Relaxed point defects in YSe3Cu2ScTe (P63mc)

Each is one defect in a periodic cell, named by the atoms that it adds and removes. Nearby atoms may have rearranged, and its site needn't be the most stable one. Unless it was free, the lattice is the bulk crystal's, which may come from another functional.

One interstitial H atom (Cu28HSc14Se42Te14Y14, charge +1), relaxed in r2SCAN:
113
Lattice="-8.1927 -7.095 0 2.0482 -10.6426 0 2.0482 -3.5475 25.8576" pbc="T T T"
Y -6.148 -8.282 -0.002
Y -0.002 -4.736 0.002
Se -4.098 -14.205 1.753
Se -2.04 -10.653 1.758
Se 2.051 -10.655 1.763
Se -6.15 -10.648 1.775
Se -4.091 -7.104 1.759
Se 0.002 -7.113 1.762
Se -2.036 -3.555 1.775
Cu -6.145 -13.017 2.439
Cu -2.051 -13.019 2.417
Cu -4.094 -9.472 2.431
Cu 0.004 -9.47 2.47
Cu -6.143 -5.923 2.455
Cu -2.043 -5.923 2.454
Cu 0.002 -2.364 2.52
Se -2.132 -13.072 4.844
Se -4.114 -16.591 4.885
Se -6.171 -13.004 4.868
Se -4.053 -9.496 4.859
Se 0.019 -9.511 4.907
Se -2.045 -5.933 4.884
Se -0.017 -2.3 4.968
Sc -6.136 -15.344 6.122
Sc -0.179 -11.913 6.112
Sc -6.019 -8.326 6.143
Sc -2.058 -15.435 6.158
Sc -4.127 -11.851 6.17
Sc -2.017 -8.307 6.158
Sc -0.016 -4.722 6.154
Te -4.11 -14.225 8.039
Te -6.144 -10.677 8.036
Te -2.068 -10.675 8.046
Te 2.066 -10.69 8.045
Te -2.07 -3.569 8.04
Te -4.082 -7.118 8.051
Te -0.006 -7.11 8.05
Cu 0.004 -11.853 9.023
Cu -0.012 -4.741 9.045
Cu -2.06 -15.394 9.054
Cu -4.108 -11.864 9.058
Cu -6.087 -8.354 9.051
Cu -2.037 -8.311 9.052
Cu 2.017 -8.259 9.102
H -5.718 -16.836 9.549
Se -2.058 -15.379 11.428
Se -4.105 -11.824 11.431
Se 0.003 -11.815 11.408
Se -6.149 -8.266 11.426
Se -2.046 -8.282 11.428
Se 0.001 -4.727 11.424
Se 2.039 -8.242 11.481
Y -2.052 -13.009 12.933
Y 2.04 -13.005 12.94
Y -4.099 -9.456 12.942
Y -2.048 -5.911 12.938
Y -4.088 -16.554 12.973
Y -6.151 -12.969 12.977
Y -0.019 -9.466 12.963
Se -4.102 -14.181 14.684
Se -0.008 -14.184 14.673
Se -6.154 -10.625 14.689
Se -2.06 -10.642 14.682
Se 2.039 -10.639 14.682
Se -4.097 -7.091 14.685
Se -0.009 -7.089 14.685
Cu -4.1 -18.903 15.408
Cu -2.057 -15.366 15.403
Cu -4.108 -11.82 15.406
Cu -0.009 -11.822 15.402
Cu -2.051 -8.279 15.407
Cu 2.043 -8.275 15.401
Cu -0.009 -4.725 15.404
Se -4.092 -18.924 17.816
Se -2.042 -15.377 17.813
Se -4.092 -11.829 17.815
Se 0.004 -11.831 17.812
Se -2.045 -8.283 17.815
Se 2.052 -8.281 17.812
Se 0.004 -4.734 17.812
Sc -4.097 -16.552 19.099
Sc -2.049 -13.006 19.1
Sc 2.046 -13.007 19.1
Sc -4.098 -9.459 19.101
Sc -0.001 -9.459 19.098
Sc -2.048 -5.911 19.1
Sc 2.047 -5.91 19.099
Te -2.045 -17.739 20.981
Te -4.093 -14.192 20.978
Te 0.003 -14.193 20.979
Te -6.142 -10.644 20.98
Te -2.043 -10.645 20.979
Te 2.052 -10.644 20.976
Te 0.005 -7.098 20.978
Cu -4.096 -16.554 21.974
Cu 0.003 -16.557 21.974
Cu -2.046 -13.006 21.973
Cu 2.05 -13.004 21.97
Cu -4.092 -9.46 21.971
Cu 0.004 -9.461 21.972
Cu 2.052 -5.913 21.973
Se -4.102 -16.559 24.36
Se -0.002 -16.56 24.361
Se -2.053 -13.013 24.36
Se 2.045 -13.017 24.357
Se -4.096 -9.467 24.359
Se 0.001 -9.463 24.359
Se 2.047 -5.921 24.361
Y -4.1 -18.93 25.849
Y -0.001 -11.831 25.848
Y -2.052 -15.378 25.851
Y 2.051 -15.38 25.854
Y -2.048 -8.285 25.853

One interstitial H atom (Cu28HSc14Se42Te14Y14, atomic moments summing to 0.7 μB), relaxed in r2SCAN:
113
Lattice="-8.1927 -7.095 0 2.0482 -10.6426 0 2.0482 -3.5475 25.8576" pbc="T T T"
Y -6.148 -15.399 0.005
Y -4.103 -11.853 0.002
Y -0.007 -11.855 0.005
Y -6.148 -8.307 0.006
Y -2.054 -8.306 0.004
Y -4.102 -4.757 0.002
Y -0.003 -4.757 0.007
Se -4.096 -14.223 1.749
Se -2.049 -10.676 1.75
Se 2.048 -10.677 1.75
Se -6.141 -10.675 1.752
Se -4.094 -7.124 1.751
Se 0 -7.13 1.75
Se -2.049 -3.585 1.751
Cu -6.145 -13.04 2.458
Cu -2.045 -13.038 2.454
Cu -4.093 -9.486 2.459
Cu -0.001 -9.497 2.462
Cu -6.15 -5.945 2.46
Cu -2.048 -5.947 2.472
Cu -0.002 -2.403 2.458
Se -4.091 -16.588 4.877
Se -2.07 -13.05 4.871
Se -6.156 -13.042 4.875
Se -4.084 -9.46 4.878
Se -0.011 -9.499 4.88
Se -2.04 -5.953 4.894
Se -0.006 -2.425 4.873
Sc -6.139 -15.419 6.148
Sc -0.017 -11.894 6.14
Sc -4.106 -11.828 6.133
Sc -2.035 -15.421 6.164
Sc -6.154 -8.319 6.157
Sc -2.028 -8.314 6.188
Sc 0.008 -4.784 6.184
Te -4.075 -14.17 7.966
Te -6.155 -10.664 8.043
Te -2.059 -10.676 8.047
Te 2.004 -10.73 7.971
Te 0.104 -7.192 8.112
Te -4.095 -7.125 8.051
Te -2.051 -3.608 8.056
Cu -2.086 -15.408 9.046
Cu -0.025 -11.886 9.045
Cu -4.115 -11.844 9.047
Cu -6.164 -8.292 9.039
Cu -2.021 -8.298 9.041
Cu 0.008 -4.803 9.045
Cu -5.878 -15.561 9.172
H -4.587 -16.302 9.643
Se -2.074 -15.341 11.427
Se -4.141 -11.814 11.431
Se -0.038 -11.792 11.43
Se -6.191 -8.276 11.425
Se -2.084 -8.258 11.43
Se -0.032 -4.707 11.433
Se 1.913 -8.195 11.52
Y -4.153 -16.523 12.885
Y -2.086 -12.981 12.936
Y 1.998 -12.982 12.939
Y -4.136 -9.44 12.933
Y -2.084 -5.89 12.937
Y -6.192 -12.943 12.991
Y -0.079 -9.449 12.986
Se -4.134 -14.17 14.685
Se -0.043 -14.162 14.688
Se -6.19 -10.596 14.709
Se -2.106 -10.624 14.709
Se 2.007 -10.611 14.685
Se -4.148 -7.062 14.669
Se -0.058 -7.06 14.716
Cu -4.137 -18.873 15.399
Cu -2.085 -15.35 15.394
Cu -4.15 -11.809 15.407
Cu -0.035 -11.8 15.399
Cu -2.106 -8.248 15.405
Cu 2.007 -8.247 15.4
Cu -0.045 -4.69 15.41
Se -4.104 -18.921 17.813
Se -2.053 -15.38 17.81
Se -4.106 -11.832 17.819
Se -0.005 -11.829 17.812
Se -2.059 -8.282 17.818
Se 2.042 -8.282 17.814
Se -0.008 -4.732 17.822
Sc -4.105 -16.553 19.091
Sc -2.057 -13.009 19.089
Sc 2.038 -13.003 19.093
Sc -4.111 -9.458 19.092
Sc -0.012 -9.459 19.09
Sc -2.061 -5.911 19.094
Sc 2.036 -5.913 19.094
Te -2.052 -17.745 20.973
Te -4.101 -14.195 20.972
Te -0.003 -14.195 20.971
Te -6.152 -10.648 20.972
Te -2.055 -10.649 20.968
Te 2.044 -10.647 20.968
Te -0.006 -7.103 20.97
Cu -4.102 -16.559 21.967
Cu -0.004 -16.559 21.965
Cu -2.052 -13.01 21.966
Cu 2.043 -13.006 21.968
Cu -4.102 -9.467 21.967
Cu -0.006 -9.469 21.965
Cu 2.042 -5.917 21.967
Se -2.055 -13.031 24.35
Se -4.105 -16.583 24.351
Se -0.007 -16.579 24.35
Se 2.043 -13.034 24.353
Se -4.105 -9.489 24.352
Se -0.005 -9.487 24.351
Se 2.041 -5.938 24.353

One interstitial H atom (Cu64HSc32Se96Te32Y32, charge -1), loosely relaxed in r2SCAN:
257
Lattice="16.3853 0 0 8.1927 14.1901 0 0 0 25.8576" pbc="T T T"
Se 0 -0.001 1.736
Se 4.097 0 1.735
Se 8.193 -0.001 1.733
Se 12.288 0 1.735
Se 2.049 3.547 1.735
Se 6.146 3.547 1.734
Se 10.24 3.548 1.734
Se 14.336 3.548 1.735
Se 4.096 7.094 1.734
Se 8.193 7.093 1.734
Se 12.289 7.095 1.733
Se 16.385 7.095 1.733
Se 6.144 10.641 1.735
Se 10.241 10.641 1.735
Se 14.338 10.642 1.733
Se 18.433 10.642 1.733
Cu 2.05 1.183 2.45
Cu 14.337 1.184 2.45
Cu 16.386 4.731 2.449
Cu 14.338 8.278 2.449
Cu 18.435 8.278 2.45
Cu 8.194 11.825 2.45
Cu 12.291 11.825 2.448
Cu 16.387 11.825 2.449
Cu 20.483 11.825 2.449
Cu 6.147 1.184 2.45
Cu 10.241 1.184 2.45
Cu 4.099 4.73 2.45
Cu 8.194 4.73 2.453
Cu 12.288 4.731 2.45
Cu 6.146 8.276 2.45
Cu 10.241 8.276 2.45
Se 2.051 1.185 4.863
Se 6.149 1.186 4.864
Se 10.235 1.186 4.864
Se 14.332 1.186 4.864
Se 4.1 4.733 4.864
Se 8.191 4.73 4.87
Se 12.281 4.734 4.864
Se 16.384 4.736 4.863
Se 6.143 8.271 4.864
Se 10.238 8.271 4.864
Se 14.337 8.279 4.863
Se 18.43 8.279 4.863
Se 8.191 11.821 4.863
Se 12.292 11.822 4.862
Se 16.384 11.823 4.863
Se 20.475 11.823 4.863
Sc 16.387 2.372 6.138
Sc 14.334 5.917 6.15
Sc 18.438 5.917 6.15
Sc 12.289 9.459 6.149
Sc 20.483 9.459 6.15
Sc 10.245 13.008 6.137
Sc 14.342 13.013 6.149
Sc 18.431 13.013 6.15
Sc 22.527 13.009 6.137
Sc 4.104 2.371 6.155
Sc 8.195 2.37 6.159
Sc 12.284 2.372 6.156
Sc 6.147 5.914 6.159
Sc 10.239 5.915 6.159
Sc 8.193 9.455 6.155
Sc 16.386 9.463 6.155
Te 4.106 0.006 8.01
Te 12.273 0.008 8.012
Te 16.382 0.001 8.028
Te 6.138 3.544 8.037
Te 10.243 3.546 8.038
Te 2.058 3.555 8.012
Te 14.322 3.557 8.012
Te 8.187 7.101 8.038
Te 12.285 7.096 8.026
Te 16.381 7.098 8.026
Te 20.477 7.095 8.026
Te 6.141 10.629 8.011
Te 10.238 10.627 8.011
Te 14.336 10.642 8.025
Te 18.428 10.641 8.026
Te 16.383 14.189 8.026
Cu 8.191 2.362 9.032
Cu 16.38 2.379 8.973
Cu 6.137 5.91 9.032
Cu 10.234 5.914 9.033
Cu 14.332 5.916 9.03
Cu 18.425 5.915 9.029
Cu 12.288 9.46 9.029
Cu 16.38 9.459 9.041
Cu 20.473 9.459 9.029
Cu 10.248 12.997 8.971
Cu 14.335 13.003 9.028
Cu 18.428 13.003 9.03
Cu 22.513 13.001 8.973
Cu 4.088 2.359 9.052
Cu 12.29 2.362 9.054
Cu 8.186 9.465 9.053
Se 16.384 2.572 11.33
Se 10.418 12.909 11.328
Se 22.35 12.906 11.33
Se 4.019 2.321 11.43
Se 12.366 2.321 11.431
Se 8.194 2.359 11.413
Se 6.137 5.916 11.413
Se 10.246 5.919 11.414
Se 14.336 5.938 11.413
Se 18.43 5.936 11.412
Se 20.459 9.45 11.412
Se 12.308 9.453 11.412
Se 16.384 9.462 11.426
Se 8.19 9.553 11.43
Se 14.357 12.997 11.411
Se 18.414 12.996 11.413
H 16.382 0 12.329
Y 1.824 1.056 12.829
Y 14.557 1.055 12.831
Y 8.191 12.082 12.831
Y 6.111 1.176 12.899
Y 10.273 1.175 12.902
Y 4.07 4.704 12.9
Y 8.191 4.73 12.908
Y 12.308 4.704 12.901
Y 6.153 8.309 12.9
Y 10.226 8.312 12.9
Y 14.331 8.277 12.935
Y 18.433 8.276 12.935
Y 16.383 11.828 12.936
Y 16.381 4.768 12.956
Y 12.319 11.808 12.955
Y 20.448 11.805 12.956
Se 4.078 0.013 14.64
Se 12.309 0.009 14.641
Se 2.043 3.528 14.64
Se 14.336 3.53 14.643
Se 6.162 10.653 14.641
Se 10.224 10.659 14.642
Se 8.193 0.007 14.66
Se 6.14 3.548 14.651
Se 10.244 3.547 14.653
Se 4.1 7.093 14.659
Se 8.192 7.101 14.652
Se 12.283 7.096 14.659
Se 16.384 7.105 14.694
Se 14.343 10.642 14.694
Se 18.426 10.639 14.693
Se 16.385 0.003 15
Cu 4.088 2.367 15.368
Cu 8.19 2.371 15.368
Cu 12.29 2.359 15.369
Cu 16.377 2.399 15.375
Cu 6.147 5.912 15.367
Cu 10.235 5.912 15.367
Cu 14.325 5.892 15.373
Cu 18.438 5.888 15.372
Cu 8.195 9.466 15.368
Cu 12.262 9.469 15.372
Cu 16.382 9.462 15.392
Cu 20.505 9.464 15.373
Cu 10.269 13.001 15.372
Cu 14.319 13.028 15.373
Cu 18.451 13.027 15.373
Cu 22.508 12.986 15.373
Se 4.095 2.366 17.794
Se 8.193 2.365 17.791
Se 12.29 2.365 17.794
Se 16.385 2.389 17.824
Se 6.144 5.914 17.79
Se 10.242 5.914 17.791
Se 14.335 5.916 17.796
Se 18.434 5.915 17.796
Se 8.194 9.463 17.794
Se 12.29 9.461 17.795
Se 16.385 9.462 17.81
Se 20.481 9.459 17.795
Se 10.261 12.999 17.823
Se 14.34 13.01 17.796
Se 18.433 13.009 17.796
Se 22.511 12.997 17.823
Sc 2.046 1.183 19.079
Sc 6.139 1.183 19.072
Sc 10.241 1.181 19.073
Sc 14.334 1.181 19.079
Sc 4.092 4.727 19.073
Sc 8.19 4.729 19.066
Sc 12.287 4.726 19.073
Sc 16.382 4.739 19.085
Sc 6.145 8.279 19.072
Sc 10.237 8.279 19.072
Sc 14.33 8.275 19.079
Sc 18.435 8.274 19.079
Sc 8.191 11.824 19.078
Sc 12.295 11.821 19.085
Sc 16.383 11.829 19.079
Sc 20.471 11.818 19.085
Te 0.002 0.003 20.961
Te 4.102 0.007 20.963
Te 8.194 0.008 20.956
Te 12.285 0.004 20.964
Te 2.053 3.555 20.963
Te 6.148 3.553 20.951
Te 10.24 3.551 20.951
Te 14.334 3.553 20.963
Te 4.103 7.096 20.955
Te 8.195 7.096 20.951
Te 12.287 7.096 20.955
Te 16.386 7.101 20.965
Te 6.148 10.641 20.961
Te 10.245 10.641 20.961
Te 14.342 10.646 20.965
Te 18.434 10.643 20.966
Cu 2.052 1.19 21.95
Cu 14.339 1.186 21.949
Cu 8.196 4.735 21.946
Cu 12.287 4.733 21.95
Cu 6.152 8.279 21.949
Cu 10.241 8.279 21.949
Cu 8.198 11.829 21.949
Cu 6.148 1.194 21.95
Cu 10.242 1.192 21.95
Cu 4.104 4.734 21.95
Cu 16.386 4.735 21.954
Cu 14.333 8.28 21.951
Cu 18.444 8.276 21.952
Cu 12.293 11.832 21.953
Cu 16.39 11.838 21.951
Cu 20.487 11.827 21.953
Se 2.048 1.182 24.339
Se 6.145 1.183 24.338
Se 10.241 1.183 24.338
Se 14.337 1.182 24.339
Se 4.097 4.73 24.338
Se 8.193 4.73 24.335
Se 12.288 4.73 24.338
Se 16.385 4.729 24.34
Se 6.145 8.276 24.338
Se 10.241 8.276 24.338
Se 14.336 8.277 24.339
Se 18.435 8.276 24.339
Se 8.193 11.825 24.338
Se 12.289 11.825 24.34
Se 16.386 11.826 24.339
Se 20.483 11.825 24.34
Y 4.098 2.366 25.843
Y 8.194 2.367 25.842
Y 12.29 2.366 25.843
Y 16.387 2.365 25.844
Y 6.147 5.913 25.842
Y 10.242 5.913 25.842
Y 14.338 5.913 25.844
Y 18.436 5.913 25.844
Y 8.194 9.461 25.843
Y 12.29 9.461 25.843
Y 16.387 9.461 25.842
Y 20.484 9.46 25.844
Y 10.242 13.009 25.844
Y 14.339 13.009 25.844
Y 18.435 13.009 25.844
Y 22.532 13.009 25.844
